Relaxed structures: Pnnm CaCl2(110) on Pm-3m BaSnO3(110)

2 cells of CaCl2(110) on 3 of BaSnO3(110), with [001] along [001]; the film is strained by −0.5% and −2.4% in the plane and +0.1% along its normal. The learned potential PET-MAD placed the film on the substrate, for up to three pairs of terminations. DFT then relaxed up to 6 Å on each side of the interface, with the rest of the substrate held and the rest of the film rigid, and the same atoms of each slab alone.

The interface (21 Ba, 20 Ca, 40 Cl, 63 O and 21 Sn atoms), relaxed in r2SCAN+rVV10:
165
Lattice="4.1233 0 0 0 17.4936 0 0 0 56" pbc="T T F"
O 2.063 4.47 7.073
O 2.063 10.302 7.073
O 2.063 16.133 7.073
Ba 0.001 5.684 8.082
Ba 0.001 11.515 8.082
Ba 0.001 17.346 8.082
O 0.001 2.621 8.225
O 0.001 8.452 8.225
O 0.001 14.284 8.225
Sn 2.063 2.974 8.323
Sn 2.063 8.805 8.323
Sn 2.063 14.636 8.323
O 2.062 1.304 9.521
O 2.062 7.136 9.521
O 2.062 12.967 9.521
O 2.058 4.23 9.894
O 2.058 10.061 9.894
O 2.058 15.892 9.894
O 4.123 0.017 11.153
Ba 4.121 2.889 11.203
Sn 2.061 5.826 11.157
O 4.123 5.848 11.153
Ba 4.121 8.72 11.203
Sn 2.061 11.657 11.157
O 4.123 11.679 11.153
Ba 4.121 14.551 11.203
Sn 2.061 17.488 11.157
O 2.062 1.458 12.626
O 2.062 4.373 12.626
O 2.062 7.289 12.626
O 2.062 10.205 12.626
O 2.062 13.12 12.626
O 2.062 16.036 12.626
Ba 0 0 14.083
O 0 2.916 14.083
Sn 2.062 2.916 14.083
Ba 0 5.831 14.083
O 0 8.747 14.083
Sn 2.062 8.747 14.083
Ba 0 11.662 14.083
O 0 14.578 14.083
Sn 2.062 14.578 14.083
O 2.062 1.458 15.541
O 2.062 4.373 15.541
O 2.062 7.289 15.541
O 2.062 10.205 15.541
O 2.062 13.12 15.541
O 2.062 16.036 15.541
O 0 0 16.999
Sn 2.062 0 16.999
Ba 0 2.916 16.999
O 0 5.831 16.999
Sn 2.062 5.831 16.999
Ba 0 8.747 16.999
O 0 11.662 16.999
Sn 2.062 11.662 16.999
Ba 0 14.578 16.999
O 2.062 1.458 18.457
O 2.062 4.373 18.457
O 2.062 7.289 18.457
O 2.062 10.205 18.457
O 2.062 13.12 18.457
O 2.062 16.036 18.457
Ba 0 0 19.915
O 0 2.916 19.915
Sn 2.062 2.916 19.915
Ba 0 5.831 19.915
O 0 8.747 19.915
Sn 2.062 8.747 19.915
Ba 0 11.662 19.915
O 0 14.578 19.915
Sn 2.062 14.578 19.915
O 2.062 1.458 21.372
O 2.062 4.373 21.372
O 2.062 7.289 21.372
O 2.062 10.205 21.372
O 2.062 13.12 21.372
O 2.062 16.036 21.372
O 0 0.028 22.836
Sn 2.062 5.82 22.824
O 0 5.871 22.83
Ba 0 8.713 22.819
O 0 11.613 22.791
Sn 2.062 11.656 22.78
Ba 0 14.617 22.788
Sn 2.062 0.026 22.883
Ba 0 2.867 22.876
O 2.062 4.332 24.198
O 2.062 16.002 24.221
O 2.062 10.192 24.266
O 2.062 13.014 24.274
O 2.062 7.214 24.418
O 2.062 1.409 24.468
Ba 0 11.59 25.541
O 0.001 14.387 25.495
O 0 8.67 25.603
O 0.001 2.882 25.725
Ba 0 5.747 25.732
Sn 2.062 8.784 25.736
Sn 2.062 14.531 25.655
Sn 2.062 3.032 25.788
Ba 0.001 17.224 25.998
O 2.062 4.624 27.038
O 2.063 15.803 27.119
Cl 2.063 12.657 27.411
O 2.061 9.72 27.452
Cl 2.063 1.448 27.867
Cl 0.002 7.142 28.588
Ca 0.014 9.944 29.008
Ca 2.064 5.396 29.155
Ca 2.064 14.589 29.282
Cl 0.002 16.31 29.383
Ca 0.002 1.367 29.761
Cl 0.003 12.71 29.897
Cl 0.002 3.931 30.004
Cl 2.072 9.674 30.866
Cl 2.063 0.9 31.28
Cl 2.065 6.071 31.979
Cl 2.066 14.884 32.072
Cl 0.003 3.177 33.46
Cl 0.003 11.924 33.46
Ca 2.066 1.464 33.819
Ca 0.004 5.838 33.82
Ca 2.066 10.211 33.819
Ca 0.004 14.584 33.82
Cl 0.006 8.497 34.181
Cl 0.006 17.244 34.181
Cl 2.066 5.567 35.597
Cl 2.066 14.313 35.597
Cl 2.066 1.916 36.523
Cl 2.066 10.663 36.523
Cl 0.003 7.735 37.94
Cl 0.003 16.482 37.94
Ca 0.004 1.649 38.3
Ca 2.066 6.022 38.3
Ca 0.004 10.396 38.3
Ca 2.066 14.769 38.3
Cl 0.006 4.308 38.662
Cl 0.006 13.055 38.662
Cl 2.066 1.378 40.077
Cl 2.066 10.125 40.077
Cl 2.066 6.474 41.003
Cl 2.066 15.221 41.003
Cl 0.003 3.546 42.42
Cl 0.003 12.293 42.42
Ca 2.066 1.833 42.78
Ca 0.004 6.207 42.78
Ca 2.066 10.58 42.78
Ca 0.004 14.954 42.78
Cl 0.006 0.119 43.142
Cl 0.006 8.866 43.142
Cl 2.066 5.779 44.514
Cl 2.066 14.525 44.514
Cl 2.064 2.312 45.506
Cl 2.064 11.059 45.506
Cl 0.004 7.879 46.724
Cl 0.004 16.626 46.724
Ca 2.065 6.197 47.149
Ca 2.065 14.944 47.149
Ca 0.001 1.839 47.342
Ca 0.001 10.585 47.342
Cl 0.006 4.604 47.962
Cl 0.006 13.351 47.962
Cl 2.063 1.287 48.935
Cl 2.063 10.034 48.935

The strained slab of Pnnm CaCl2(110) alone (20 Ca and 40 Cl atoms), relaxed in r2SCAN+rVV10:
60
Lattice="4.1233 0 0 0 17.4936 0 0 0 34.56" pbc="T T F"
Cl 2.072 10.506 6.623
Cl 2.072 2.015 6.699
Cl 0.012 7.264 7.704
Cl 0.008 16.101 7.672
Ca 0.01 10.046 8.226
Ca 0.015 1.366 8.257
Ca 2.069 14.476 8.433
Ca 2.073 5.649 8.458
Cl 0.006 12.779 8.772
Cl 0.012 4.012 8.989
Cl 2.068 0.891 10.094
Cl 2.071 9.698 10.092
Cl 2.069 6.189 11.073
Cl 2.068 14.882 11.062
Cl 0.006 3.106 12.448
Cl 0.006 11.853 12.448
Ca 2.069 1.394 12.808
Ca 0.007 5.767 12.808
Ca 2.069 10.14 12.808
Ca 0.007 14.514 12.808
Cl 0.009 8.426 13.17
Cl 0.009 17.173 13.17
Cl 2.068 5.496 14.585
Cl 2.068 14.243 14.585
Cl 2.068 1.845 15.511
Cl 2.068 10.592 15.511
Cl 0.006 7.664 16.929
Cl 0.006 16.411 16.929
Ca 0.007 1.578 17.289
Ca 2.069 5.952 17.288
Ca 0.007 10.325 17.289
Ca 2.069 14.698 17.288
Cl 0.009 4.238 17.65
Cl 0.009 12.985 17.65
Cl 2.068 1.308 19.066
Cl 2.068 10.054 19.066
Cl 2.068 6.404 19.992
Cl 2.068 15.15 19.992
Cl 0.006 3.476 21.409
Cl 0.006 12.223 21.409
Ca 2.069 1.763 21.768
Ca 0.007 6.136 21.769
Ca 2.069 10.51 21.768
Ca 0.007 14.883 21.769
Cl 0.009 0.049 22.131
Cl 0.009 8.796 22.131
Cl 2.068 5.708 23.503
Cl 2.068 14.455 23.503
Cl 2.067 2.241 24.495
Cl 2.067 10.988 24.495
Cl 0.007 7.809 25.712
Cl 0.007 16.556 25.712
Ca 2.068 6.127 26.137
Ca 2.068 14.874 26.137
Ca 0.004 1.768 26.33
Ca 0.004 10.515 26.33
Cl 0.008 4.534 26.951
Cl 0.008 13.281 26.951
Cl 2.065 1.217 27.924
Cl 2.065 9.964 27.924
